Relaxed point defects in AgGa2MgZnNaS6 (C2)

Each is one defect in a periodic cell, named by the atoms that it adds and removes. Nearby atoms may have rearranged, and its site needn't be the most stable one. Unless it was free, the lattice is the bulk crystal's, which may come from another functional.

Zn in place of one S atom (Ag4Ga8Mg4Na4S23Zn5, charge -3, atomic moments summing to 0.6 μB), loosely relaxed in r2SCAN:
48
Lattice="-2.9476 -8.0658 5.5612 2.9476 -8.0658 -5.5612 11.7072 0 0.001" pbc="T T T"
S 7.203 -8.428 -4.195
S 12.847 -8.317 -3.995
Na 8.981 -9.743 -2.831
Ga 6.001 -7.027 -2.776
Mg 8.895 -4.188 -2.776
Ga 11.608 -6.95 -2.715
Mg 11.858 -12.164 -2.586
Na 3.033 -9.486 -2.624
S 4.544 -13.424 -1.572
S 7.485 -5.733 -1.59
S 10.015 -13.509 -1.476
S 1.212 -5.544 -1.426
S 10.367 -8.151 -1.308
S 7.222 -10.953 -1.245
S 4.785 -8.191 -1.232
S 10.327 -2.888 -1.234
S 1.504 -10.917 -1.023
Ga 5.892 -3.99 -0.398
Ga 8.666 -12.237 -0.104
Zn 2.769 -1.296 -0.125
Ag 5.787 -15.085 -0.028
Zn 0.013 -9.473 0.044
Ag 2.977 -6.872 0.002
Ga 0.008 -4.171 0.016
Zn 8.76 -1.563 0.016
Ga 3.18 -12.325 0.143
Zn 6.041 -9.462 0.179
Ag 8.789 -6.87 0.25
Ag 11.118 -14.536 0.541
S 10.057 -10.914 1.032
Zn 1.737 -13.944 1.08
S 7.619 -3.103 1.244
S 1.461 -2.851 1.173
S 4.598 -10.894 1.304
S 7.469 -13.6 1.39
S 4.655 -5.503 1.398
S 1.226 -8.046 1.457
S 10.472 -5.393 1.54
S 7.295 -8.235 1.693
Mg -0.31 -12.458 2.42
Mg 3.064 -4.102 2.556
Ga 5.799 -6.931 2.775
Na 2.753 -9.723 2.884
Ga 0.124 -6.712 2.896
Na 9.317 -9.457 3.128
S 0.462 -10.664 3.737
S 4.583 -8.25 4.156
S -1.301 -7.43 4.549

Zn in place of one Ag atom (Ag3Ga8Mg4Na4S24Zn5, charge +1), relaxed in r2SCAN:
48
Lattice="-2.9476 -8.0658 5.5612 2.9476 -8.0658 -5.5612 11.7072 0 0.001" pbc="T T T"
S 13.131 -8.054 -4.251
S 7.078 -8.127 -4.158
Na 2.932 -9.617 -2.77
Na 8.759 -9.573 -2.796
Ga 5.808 -6.932 -2.757
Ga 11.798 -6.857 -2.809
Mg 8.789 -4.205 -2.797
Mg 2.934 -4.136 -2.753
S 10.528 -8.16 -1.507
S 7.103 -5.471 -1.485
S 4.192 -13.566 -1.44
S 10.199 -13.608 -1.405
S 4.565 -8.167 -1.372
S 1.347 -5.491 -1.425
S 7.288 -11.056 -1.164
S 1.394 -11.012 -1.164
S 10.203 -2.982 -1.181
S 4.323 -2.91 -1.153
Ag 8.792 -6.931 -0.113
Ag 5.852 -14.984 -0.002
Zn 11.705 -14.912 0
Ga 2.898 -12.27 -0.017
Ga 8.808 -12.272 0.013
Zn 5.852 -9.532 -0.002
Zn 11.706 -9.465 -0.002
Ga 5.853 -4.172 -0.003
Ga 11.706 -4.225 0
Zn 2.872 -1.428 0.034
Zn 8.835 -1.429 -0.037
Ag 2.914 -6.93 0.111
S 7.38 -2.909 1.15
S 4.416 -11.055 1.163
S 10.312 -11.013 1.16
S 1.504 -2.982 1.177
S 1.507 -13.607 1.399
S 7.512 -13.565 1.436
S 7.14 -8.167 1.368
S 10.357 -5.492 1.424
S 1.178 -8.16 1.502
S 4.604 -5.47 1.481
Mg 8.771 -4.134 2.749
Na 2.944 -9.573 2.795
Na 8.775 -9.617 2.765
Ga -0.092 -6.859 2.805
Ga 5.896 -6.934 2.754
Mg 2.917 -4.206 2.794
S -1.428 -8.052 4.25
S 4.628 -8.129 4.156

Zn in place of one Ga atom (Ag4Ga7Mg4Na4S24Zn5, charge -1), relaxed in r2SCAN:
48
Lattice="-2.9476 -8.0658 5.5612 2.9476 -8.0658 -5.5612 11.7072 0 0.001" pbc="T T T"
S 12.961 -8.177 -4.169
S 7.146 -8.122 -4.143
Na 2.955 -9.617 -2.821
Na 8.791 -9.589 -2.777
Ga 5.866 -6.899 -2.777
Ga 11.774 -6.885 -2.773
Mg 2.939 -4.179 -2.776
Mg 8.8 -4.151 -2.776
S 4.221 -13.542 -1.456
S 1.339 -5.484 -1.498
S 7.162 -5.487 -1.455
S 10.083 -13.546 -1.443
S 4.599 -8.151 -1.415
S 10.468 -8.139 -1.431
S 1.408 -11.003 -1.161
S 7.274 -11.021 -1.156
S 4.36 -2.954 -1.168
S 10.137 -2.951 -1.188
Zn 8.784 -1.457 -0.057
Ag 0.002 -15.006 0.001
Ag 5.855 -14.93 0
Ga 2.924 -12.267 -0.016
Ga 8.786 -12.268 0.015
Zn 0.003 -9.463 -0.001
Zn 5.854 -9.492 -0.004
Ag 2.899 -6.889 -0.016
Ag 8.811 -6.894 0.023
Zn 0 -4.195 0.002
Ga 5.856 -4.213 -0.001
Zn 2.927 -1.46 0.058
S 4.436 -11.02 1.154
S 10.305 -11.007 1.159
S 1.575 -2.954 1.191
S 7.351 -2.954 1.166
S 1.63 -13.546 1.443
S 7.109 -8.155 1.415
S 1.24 -8.137 1.434
S 7.491 -13.543 1.457
S 4.554 -5.489 1.454
S 10.37 -5.484 1.499
Na 2.918 -9.588 2.777
Na 8.758 -9.621 2.817
Ga -0.065 -6.884 2.777
Ga 5.846 -6.9 2.779
Mg 2.914 -4.155 2.776
Mg 8.772 -4.177 2.777
S 4.564 -8.122 4.143
S -1.252 -8.181 4.17

Ga in place of one S atom (Ag4Ga9Mg4Na4S23Zn4, charge +1), relaxed in r2SCAN:
48
Lattice="-2.9476 -8.0658 5.5612 2.9476 -8.0658 -5.5612 11.7072 0 0.001" pbc="T T T"
S 6.853 -7.832 -4.21
S 12.914 -8.252 -4.051
Na 8.634 -9.339 -2.9
Na 3.016 -9.615 -2.805
Mg 8.757 -4.273 -2.754
Ga 11.652 -6.939 -2.728
Mg 2.999 -4.445 -2.728
Ga 5.4 -6.876 -2.407
S 4.422 -13.418 -1.695
S 10.083 -13.477 -1.49
S 10.384 -8.184 -1.368
S 1.265 -5.562 -1.395
S 7.043 -5.531 -1.406
S 4.35 -2.984 -1.254
S 1.441 -10.945 -1.191
S 10.182 -2.934 -1.224
S 7.375 -10.945 -1.137
S 4.535 -8.401 -1.097
Ga 3.03 -12.268 -0.18
Ag 5.823 -14.882 -0.1
Zn 2.971 -1.426 -0.093
Ag 11.347 -15.089 -0.047
Ga 8.807 -12.268 0.043
Zn 11.678 -9.538 0.007
Ag 8.738 -6.886 0.027
Ga 5.857 -4.174 0.02
Ga 11.696 -4.155 -0.042
Zn 8.749 -1.441 -0.045
Ag 2.832 -6.965 0.088
Zn 5.989 -9.603 0.223
Ga 2.155 -14.301 0.778
S 1.556 -2.884 1.058
S 10.419 -11.167 1.242
S 4.468 -11.12 1.193
S 7.286 -2.847 1.173
S 4.566 -5.496 1.414
S 10.363 -5.374 1.416
S 7.478 -13.584 1.456
S 1.126 -8.197 1.503
S 7.224 -8.184 1.561
Na 2.963 -9.581 2.714
Ga 0.032 -6.691 2.698
Mg 3.078 -4.019 2.675
Ga 5.858 -6.89 2.776
Mg 8.752 -4.023 2.772
Na 9.013 -9.579 2.91
S 4.576 -8.116 4.142
S -1.232 -7.765 4.342

Ga in place of one S atom (Ag4Ga9Mg4Na4S23Zn4, charge +3), relaxed in r2SCAN:
48
Lattice="-2.9476 -8.0658 5.5612 2.9476 -8.0658 -5.5612 11.7072 0 0.001" pbc="T T T"
S 6.992 -8.176 -4.106
S 13.08 -8.223 -4.066
Ga 5.96 -6.539 -3.146
Na 8.751 -9.562 -2.755
Ga 11.769 -6.925 -2.806
Mg 8.881 -4.336 -2.677
Na 3.28 -9.221 -2.546
S 4.191 -13.655 -1.454
S 10.161 -13.598 -1.544
S 10.484 -8.166 -1.469
S 1.284 -5.41 -1.484
S 7.039 -5.539 -1.383
S 7.283 -11.206 -1.283
S 1.543 -10.89 -1.292
S 4.285 -2.892 -1.156
S 10.19 -2.922 -1.208
Ga 5.131 -7.379 -0.498
Ag 11.649 -15.108 -0.067
Ga 8.851 -12.396 -0.053
Ga 2.877 -12.283 -0.147
Zn 11.73 -9.526 -0.092
Ag 5.818 -15.002 0.047
Ag 8.901 -6.931 -0.044
Ga 11.674 -4.148 0.01
Ga 5.824 -4.017 0.007
Zn 2.778 -1.434 -0.038
Zn 8.856 -1.413 0.036
Ag 2.643 -6.711 0.144
Zn 6.093 -10.231 0.337
S 10.266 -11.014 1.044
S 6.819 -8.144 1.081
S 1.436 -2.897 1.234
S 7.362 -2.896 1.166
S 1.467 -13.463 1.32
S 4.364 -11.241 1.304
S 7.517 -13.611 1.413
S 1.228 -8.236 1.422
S 4.574 -5.528 1.376
S 10.387 -5.494 1.42
Na 8.663 -9.552 2.579
Ga -0.07 -6.954 2.741
Mg 2.786 -4.284 2.709
Mg 8.835 -4.095 2.736
Mg -0.086 -12.108 2.763
Na 2.942 -9.586 2.812
Ga 5.818 -6.916 2.853
S -1.364 -8.223 4.049
S 4.603 -8.161 4.193

Ga in place of one S atom (Ag4Ga9Mg4Na4S23Zn4, charge -1), loosely relaxed in r2SCAN:
48
Lattice="-2.9476 -8.0658 5.5612 2.9476 -8.0658 -5.5612 11.7072 0 0.001" pbc="T T T"
S 7.409 -8.522 -4.092
S 12.75 -8.307 -4.062
Mg 2.807 -4.439 -3.037
Ga 5.944 -7.143 -2.913
Na 3.027 -9.449 -2.81
Mg 8.78 -4.168 -2.772
Na 9.073 -9.839 -2.651
Ga 11.591 -6.934 -2.706
S 4.498 -13.359 -1.587
S 10.017 -13.397 -1.468
S 7.209 -5.598 -1.522
S 1.245 -5.539 -1.428
S 4.278 -3.151 -1.393
S 4.75 -8.241 -1.3
S 10.354 -8.092 -1.263
S 1.429 -10.838 -1.209
S 10.241 -2.903 -1.228
S 7.28 -10.945 -1.101
Ga 5.852 -4.32 -0.172
Ag 2.925 -7.01 -0.062
Zn 3.116 -1.456 -0.097
Zn 8.691 -1.473 -0.113
Ag 5.73 -14.978 0.017
Ga 2.991 -12.25 -0.046
Zn -0.012 -9.468 0.038
Ga 11.713 -4.167 -0.021
Ga 8.735 -12.181 0.089
Zn 5.944 -9.474 0.185
Ag 8.731 -6.792 0.161
Ag 11.089 -14.472 0.596
Ga 1.76 -14.03 0.985
S 7.374 -3.074 1.01
S 1.535 -2.839 1.045
S 4.482 -10.972 1.217
S 10.185 -10.874 1.278
S 4.548 -5.475 1.37
S 7.444 -13.56 1.464
S 1.208 -8.117 1.499
S 10.461 -5.389 1.512
S 7.204 -8.129 1.614
Mg 3.057 -3.955 2.638
Na 2.906 -9.595 2.789
Ga 5.822 -6.823 2.79
Mg 8.821 -4.068 2.798
Ga 0.143 -6.702 2.871
Na 9.018 -9.275 3.161
S 4.542 -8.073 4.133
S -1.074 -7.65 4.575

Ga in place of one S atom (Ag4Ga9Mg4Na4S23Zn4, charge -3), relaxed in r2SCAN:
48
Lattice="-2.9476 -8.0658 5.5612 2.9476 -8.0658 -5.5612 11.7072 0 0.001" pbc="T T T"
S 13.033 -8.488 -4.186
S 7.46 -7.163 -3.902
Na 3.278 -10.007 -3.125
Na 8.316 -9.549 -3.053
Ga 11.725 -7.179 -2.873
Mg 8.587 -4.675 -2.92
Mg 2.671 -4.194 -2.674
Ga 5.751 -6.724 -2.53
S 4.129 -13.384 -1.641
S 10.323 -8.382 -1.559
S 1.184 -5.743 -1.563
S 10.05 -13.615 -1.407
S 4.553 -8.278 -1.414
S 9.919 -3.218 -1.448
S 1.438 -11.006 -1.197
S 7.019 -5.436 -1.148
S 7.301 -11.046 -1.021
Ga 3.728 -2.826 -0.726
Ag 5.898 -14.873 -0.605
Ag 8.728 -7.072 -0.126
Zn 8.778 -1.76 -0.064
Zn 3.783 -0.488 -0.147
Ga 2.846 -12.3 0.038
Zn 11.633 -9.529 -0.048
Ag 2.87 -6.929 -0.011
Ga 0.033 -4.016 0.042
Ga 8.787 -12.33 0.076
Zn 5.806 -9.575 0.105
Ag 11.585 -14.96 0.169
Ga 5.705 -3.985 0.151
S 4.34 -11.11 1.245
S 10.217 -10.996 1.194
S 7.527 -13.779 1.313
S 1.137 -8.196 1.421
S 10.154 -5.602 1.42
S 7.371 -2.922 1.406
S 2.805 -2.323 1.407
S 7.167 -8.312 1.485
S 1.49 -13.453 1.585
S 4.538 -5.681 1.573
Ga -0.198 -6.861 2.681
Ga 5.862 -7.052 2.806
Mg 3.123 -4.178 2.829
Mg 8.749 -4.25 2.851
Na 2.648 -9.77 2.975
Na 8.839 -9.646 3.126
S 4.615 -8.382 4.093
S -1.23 -7.913 4.351

Ga in place of one S atom (Ag4Ga9Mg4Na4S23Zn4, charge +2, atomic moments summing to 0.6 μB), relaxed in r2SCAN:
48
Lattice="-2.9476 -8.0658 5.5612 2.9476 -8.0658 -5.5612 11.7072 0 0.001" pbc="T T T"
S 13.079 -8.205 -4.072
S 7.02 -8.102 -4.122
Na 8.74 -9.518 -2.785
Ga 11.765 -6.925 -2.797
Ga 5.84 -6.746 -2.803
Mg 8.908 -4.263 -2.729
Na 3.185 -9.341 -2.543
S 10.159 -13.618 -1.575
S 4.196 -13.64 -1.463
S 1.302 -5.423 -1.474
S 10.489 -8.161 -1.444
S 7.184 -5.386 -1.427
S 7.307 -11.212 -1.31
S 1.503 -10.967 -1.227
S 10.247 -2.876 -1.229
S 4.301 -2.896 -1.144
Ga 4.877 -7.61 -0.536
Ga 8.86 -12.413 -0.07
Ga 2.879 -12.347 -0.067
Zn 11.706 -9.552 -0.068
Ag 8.877 -6.805 -0.133
Ag 5.838 -15.015 0.007
Ag 11.694 -15.012 0.009
Ga 11.7 -4.129 0
Ga 5.902 -4.044 -0.043
Zn 2.849 -1.397 -0.001
Zn 8.869 -1.411 0.023
Ag 2.559 -6.801 0.184
Zn 6.08 -10.183 0.259
S 6.814 -8.097 0.964
S 10.239 -11.028 1.072
S 1.464 -2.892 1.23
S 7.375 -2.859 1.177
S 4.387 -11.197 1.263
S 4.572 -5.523 1.312
S 7.524 -13.615 1.399
S 1.541 -13.499 1.426
S 10.401 -5.473 1.415
S 1.154 -8.282 1.496
Na 8.655 -9.45 2.533
Mg 2.816 -4.295 2.683
Mg 8.825 -4.096 2.728
Mg -0.044 -12.127 2.756
Na 2.953 -9.596 2.81
Ga -0.104 -6.939 2.784
Ga 5.806 -6.908 2.759
S -1.383 -8.208 4.1
S 4.635 -8.156 4.15

Ga in place of one S atom (Ag4Ga9Mg4Na4S23Zn4, charge -2, atomic moments summing to 0.5 μB), loosely relaxed in r2SCAN:
48
Lattice="-2.9476 -8.0658 5.5612 2.9476 -8.0658 -5.5612 11.7072 0 0.001" pbc="T T T"
S 13.036 -8.439 -4.176
S 7.472 -7.238 -3.91
Na 3.257 -10.003 -3.143
Na 8.393 -9.554 -2.982
Ga 11.744 -7.122 -2.857
Mg 8.641 -4.579 -2.889
Mg 2.649 -4.212 -2.791
Ga 5.762 -6.716 -2.535
S 4.142 -13.387 -1.652
S 4.562 -8.279 -1.454
S 10.359 -8.34 -1.548
S 1.198 -5.682 -1.539
S 10.029 -13.644 -1.403
S 9.931 -3.173 -1.381
S 1.438 -11.001 -1.213
S 7.055 -5.439 -1.179
S 7.292 -11.034 -1.035
Ga 3.725 -2.958 -0.748
Ag 5.874 -14.869 -0.539
Zn 11.666 -9.507 -0.062
Ag 8.712 -7.113 -0.109
Ga 2.861 -12.274 0.007
Ag 2.878 -6.932 -0.045
Zn 8.769 -1.7 -0.034
Ga 8.78 -12.32 0.056
Zn 5.798 -9.56 0.091
Ga -0.021 -4.024 0.121
Zn 3.494 -0.465 0.072
Ag 11.611 -14.958 0.152
Ga 5.774 -3.999 0.163
S 4.362 -11.111 1.223
S 10.212 -10.965 1.151
S 7.528 -13.735 1.339
S 2.826 -2.363 1.332
S 1.184 -8.206 1.43
S 10.132 -5.645 1.433
S 7.383 -2.921 1.418
S 7.13 -8.317 1.5
S 4.544 -5.669 1.538
S 1.523 -13.457 1.555
Ga -0.148 -6.853 2.654
Ga 5.815 -7.064 2.813
Mg 3.15 -4.198 2.84
Na 2.665 -9.848 2.921
Mg 8.742 -4.275 2.868
Na 8.818 -9.668 3.087
S 4.54 -8.385 4.11
S -1.215 -7.954 4.3

Ga in place of one Na atom (Ag4Ga9Mg4Na3S24Zn4, charge +2), relaxed in r2SCAN:
48
Lattice="-2.9476 -8.0658 5.5612 2.9476 -8.0658 -5.5612 11.7072 0 0.001" pbc="T T T"
S 7.097 -8.118 -4.121
S 13.18 -8.266 -4.01
Ga 5.774 -6.845 -2.879
Na 8.795 -9.58 -2.781
Ga 2.94 -9.533 -2.782
Mg 8.793 -4.285 -2.783
Mg 2.941 -4.064 -2.781
Ga 11.818 -6.846 -2.685
S 4.407 -8.263 -1.553
S 4.244 -13.586 -1.453
S 10.127 -13.565 -1.483
S 7.04 -5.521 -1.455
S 10.491 -8.116 -1.443
S 1.365 -5.401 -1.37
S 1.628 -10.835 -1.341
S 7.267 -11.031 -1.169
S 10.207 -2.97 -1.22
S 4.252 -2.95 -1.042
Ag 11.72 -14.977 -0.064
Ag 5.874 -14.968 0.041
Ga 3.012 -12.265 -0.025
Ga 8.825 -12.278 -0.046
Zn 5.811 -9.587 0.001
Zn 0.026 -9.393 -0.013
Ag 8.771 -6.902 -0.037
Ga 5.816 -4.211 0.045
Ga 11.629 -4.2 0.024
Zn 8.829 -1.526 -0.011
Zn 2.901 -1.332 0.015
Ag 2.92 -6.909 0.063
S 10.389 -11.015 1.042
S 4.435 -11.031 1.215
S 7.376 -2.964 1.167
S 7.019 -8.134 1.297
S 1.308 -2.772 1.341
S 1.568 -13.467 1.367
S 7.602 -13.585 1.455
S 1.306 -8.206 1.468
S 4.516 -5.499 1.481
S 10.4 -5.519 1.455
Na 8.74 -9.611 2.608
Mg 8.787 -4.166 2.749
Ga -0.005 -6.945 2.781
Ga 5.848 -6.924 2.779
Mg 2.909 -4.169 2.811
Na 2.952 -9.612 2.953
S -1.319 -8.205 4.092
S 4.674 -8.133 4.261

Ga in place of one Na atom (Ag4Ga9Mg4Na3S24Zn4, charge +1, atomic moments summing to 0.7 μB), loosely relaxed in r2SCAN:
48
Lattice="-2.9476 -8.0658 5.5612 2.9476 -8.0658 -5.5612 11.7072 0 0.001" pbc="T T T"
S 13.144 -8.247 -4.067
S 7.094 -8.109 -4.115
Na 8.793 -9.571 -2.781
Ga 2.94 -9.53 -2.781
Ga 5.78 -6.853 -2.823
Mg 8.794 -4.264 -2.781
Mg 2.941 -4.085 -2.782
Ga 11.81 -6.855 -2.74
S 4.245 -13.585 -1.456
S 10.115 -13.555 -1.481
S 4.445 -8.246 -1.497
S 10.494 -8.111 -1.449
S 7.077 -5.496 -1.44
S 1.364 -5.433 -1.415
S 1.581 -10.875 -1.322
S 7.259 -11.017 -1.174
S 10.206 -2.983 -1.212
S 4.266 -2.945 -1.062
Ag 11.722 -14.961 -0.062
Ag 5.87 -14.962 0.039
Ga 2.973 -12.282 -0.015
Ga 8.813 -12.265 -0.042
Zn 5.81 -9.58 0.02
Zn 0.028 -9.413 -0.029
Ag 8.778 -6.895 -0.037
Ga 5.829 -4.199 0.041
Ga 11.668 -4.216 0.013
Zn 8.831 -1.515 -0.023
Zn 2.904 -1.348 0.028
Ag 2.917 -6.895 0.057
S 10.374 -11.009 1.062
S 4.435 -11.048 1.21
S 7.382 -2.949 1.173
S 7.042 -8.136 1.324
S 1.352 -2.809 1.32
S 7.566 -13.562 1.44
S 1.569 -13.5 1.41
S 1.295 -8.201 1.457
S 4.525 -5.49 1.477
S 10.399 -5.517 1.458
Na 8.745 -9.621 2.645
Ga -0.005 -6.937 2.78
Ga 5.847 -6.919 2.779
Mg 2.906 -4.168 2.804
Mg 8.788 -4.168 2.756
Na 2.948 -9.623 2.918
S -1.306 -8.2 4.102
S 4.653 -8.136 4.234

Ga in place of one Ag atom (Ag3Ga9Mg4Na4S24Zn4, charge +2), loosely relaxed in r2SCAN:
48
Lattice="-2.9476 -8.0658 5.5612 2.9476 -8.0658 -5.5612 11.7072 0 0.001" pbc="T T T"
S 13.186 -8.022 -4.293
S 7.059 -8.114 -4.169
Na 2.936 -9.623 -2.766
Na 8.75 -9.56 -2.808
Ga 11.815 -6.822 -2.794
Mg 8.78 -4.228 -2.809
Ga 5.801 -6.972 -2.726
Mg 2.914 -4.113 -2.727
S 10.557 -8.17 -1.543
S 7.074 -5.47 -1.499
S 4.18 -13.576 -1.433
S 10.25 -13.617 -1.383
S 1.367 -5.501 -1.401
S 4.54 -8.175 -1.347
S 7.298 -11.06 -1.168
S 1.385 -11.002 -1.168
S 10.21 -3.003 -1.203
S 4.321 -2.897 -1.148
Ag 8.795 -6.94 -0.174
Zn 8.833 -1.469 -0.095
Ag 5.853 -14.984 -0.001
Ga 11.706 -14.869 -0.002
Ga 2.904 -12.243 -0.047
Ga 8.801 -12.242 0.045
Zn 5.852 -9.544 -0.002
Zn 11.706 -9.452 -0.001
Ga 5.852 -4.166 -0.002
Ga 11.707 -4.23 -0.001
Zn 2.872 -1.469 0.088
Ag 2.909 -6.94 0.171
S 7.384 -2.896 1.145
S 4.406 -11.059 1.165
S 10.321 -11.003 1.165
S 1.496 -3.002 1.199
S 7.166 -8.177 1.343
S 1.454 -13.618 1.38
S 7.526 -13.577 1.431
S 10.337 -5.501 1.398
S 1.147 -8.17 1.541
S 4.631 -5.471 1.497
Ga 5.907 -6.973 2.722
Mg 8.791 -4.113 2.724
Na 2.955 -9.56 2.806
Na 8.772 -9.624 2.763
Ga -0.11 -6.82 2.792
Mg 2.925 -4.228 2.806
S 4.646 -8.112 4.165
S -1.482 -8.021 4.288

Ga in place of one Mg atom (Ag4Ga9Mg3Na4S24Zn4, charge -1), relaxed in r2SCAN:
48
Lattice="-2.9476 -8.0658 5.5612 2.9476 -8.0658 -5.5612 11.7072 0 0.001" pbc="T T T"
S 13.019 -8.107 -4.17
S 7.107 -8.036 -4.049
Ga 11.764 -6.789 -2.859
Na 2.937 -9.587 -2.782
Na 8.79 -9.576 -2.778
Mg 8.792 -4.183 -2.783
Ga 5.818 -6.79 -2.709
S 10.042 -13.67 -1.482
S 4.217 -13.627 -1.461
S 10.475 -8.032 -1.516
S 1.322 -5.371 -1.536
S 7.085 -11.05 -1.392
S 4.563 -8.106 -1.397
S 7.176 -5.431 -1.372
S 1.461 -11.039 -1.152
S 10.168 -2.982 -1.147
S 4.589 -2.841 -0.775
Ga 8.636 -12.261 -0.252
Zn 5.828 -9.527 -0.078
Zn 11.657 -9.465 -0.136
Ag 2.836 -6.842 -0.051
Ag 5.879 -15.028 -0.004
Ag 0.095 -14.91 0.047
Ga 2.941 -12.32 0.025
Ag 8.754 -6.964 0.003
Ga 11.691 -4.255 -0.028
Zn 8.803 -1.461 0.074
Zn 2.981 -1.403 0.131
Ga 5.999 -4.199 0.245
S 10.041 -10.896 0.765
S 4.464 -11.048 1.145
S 1.465 -2.974 1.148
S 7.461 -13.496 1.364
S 7.122 -8.291 1.404
S 1.235 -8.206 1.367
S 7.543 -2.982 1.387
S 1.605 -13.435 1.533
S 4.591 -5.604 1.48
S 10.415 -5.56 1.461
Mg 2.829 -4.308 2.645
Ga -0.017 -11.538 2.782
Na 2.85 -9.72 2.774
Na 8.835 -9.722 2.785
Ga 5.844 -7.063 2.779
Ga -0.012 -6.989 2.78
Mg 8.853 -4.305 2.913
S 4.564 -8.288 4.154
S -1.256 -8.21 4.192

Ga in place of one Zn atom (Ag4Ga9Mg4Na4S24Zn3, charge +1), relaxed in r2SCAN:
48
Lattice="-2.9476 -8.0658 5.5612 2.9476 -8.0658 -5.5612 11.7072 0 0.001" pbc="T T T"
S 12.972 -8.165 -4.15
S 7.137 -8.126 -4.152
Na 2.957 -9.594 -2.812
Na 8.771 -9.607 -2.792
Ga 5.868 -6.896 -2.782
Ga 11.757 -6.89 -2.793
Mg 2.965 -4.17 -2.753
Mg 8.785 -4.162 -2.782
S 4.202 -13.533 -1.472
S 1.306 -5.478 -1.451
S 7.16 -5.484 -1.456
S 10.095 -13.544 -1.45
S 10.476 -8.182 -1.384
S 4.598 -8.15 -1.429
S 1.382 -10.973 -1.158
S 7.26 -11.013 -1.154
S 10.18 -2.957 -1.157
S 4.349 -2.946 -1.161
Ag 11.706 -14.987 -0.002
Ag 5.853 -14.938 -0.001
Ga 2.932 -12.277 0.029
Ga 8.771 -12.278 -0.038
Zn 5.849 -9.47 -0.005
Ga 11.705 -9.503 -0.002
Ag 2.944 -6.893 -0.019
Ag 8.763 -6.891 0.021
Ga 5.852 -4.209 -0.003
Ga 11.706 -4.185 -0.003
Zn 2.947 -1.422 0.012
Zn 8.759 -1.421 -0.019
S 4.441 -11.013 1.149
S 10.321 -10.977 1.149
S 1.526 -2.958 1.149
S 7.357 -2.944 1.153
S 1.611 -13.544 1.443
S 1.227 -8.179 1.377
S 7.103 -8.151 1.421
S 10.4 -5.478 1.447
S 7.503 -13.533 1.465
S 4.546 -5.484 1.451
Mg 8.74 -4.168 2.746
Na 2.931 -9.602 2.784
Na 8.747 -9.596 2.8
Ga -0.055 -6.892 2.789
Ga 5.837 -6.897 2.777
Mg 2.919 -4.162 2.775
S -1.271 -8.168 4.145
S 4.566 -8.125 4.147

Ga in place of one Zn atom (Ag4Ga9Mg4Na4S24Zn3, charge -1), loosely relaxed in r2SCAN:
48
Lattice="-2.9476 -8.0658 5.5612 2.9476 -8.0658 -5.5612 11.7072 0 0.001" pbc="T T T"
S 13.002 -8.156 -4.1
S 7.049 -8.009 -4.094
S 4.277 -5.556 -3.767
Na 8.728 -9.531 -2.851
Ga 11.759 -6.856 -2.78
Mg 8.793 -4.126 -2.774
Ga 5.719 -6.863 -2.662
Na 2.901 -9.621 -2.634
Mg 2.885 -4.042 -2.636
S 7.151 -5.448 -1.453
S 10.07 -13.585 -1.436
S 10.314 -8.016 -1.44
S 1.283 -5.455 -1.372
S 4.662 -8.267 -1.284
S 1.147 -10.962 -1.212
S 7.306 -11.008 -1.206
S 10.2 -2.952 -1.123
S 4.374 -2.801 -1.144
Ga 2.966 -12.716 -0.181
Ga 11.523 -9.521 -0.184
Ga 5.881 -4.142 -0.054
Ag 0.067 -14.946 0.04
Ga 8.758 -12.29 -0.038
Ag 2.921 -6.976 -0.031
Zn 8.811 -1.404 0.017
Zn 2.938 -1.303 0.021
Ag 5.895 -15.053 0.076
Zn 5.891 -9.596 0.146
Ag 8.743 -6.721 0.118
Ga 0.001 -4.157 0.056
S 7.35 -2.895 1.149
S 4.519 -11.101 1.169
S 10.199 -10.943 1.177
S 1.11 -8.312 1.208
S 1.502 -2.844 1.169
S 4.621 -5.477 1.34
S 7.161 -8.115 1.447
S 7.511 -13.527 1.471
S 10.444 -5.426 1.524
Na 2.949 -9.58 2.605
Mg 3.022 -4.116 2.615
Ga 0.113 -6.907 2.705
Mg 8.677 -4.161 2.746
Ga 5.819 -6.909 2.768
Na 8.759 -9.522 2.894
S 1.875 -5.905 3.596
S 4.608 -8.216 4.128
S -1.212 -8.052 4.117
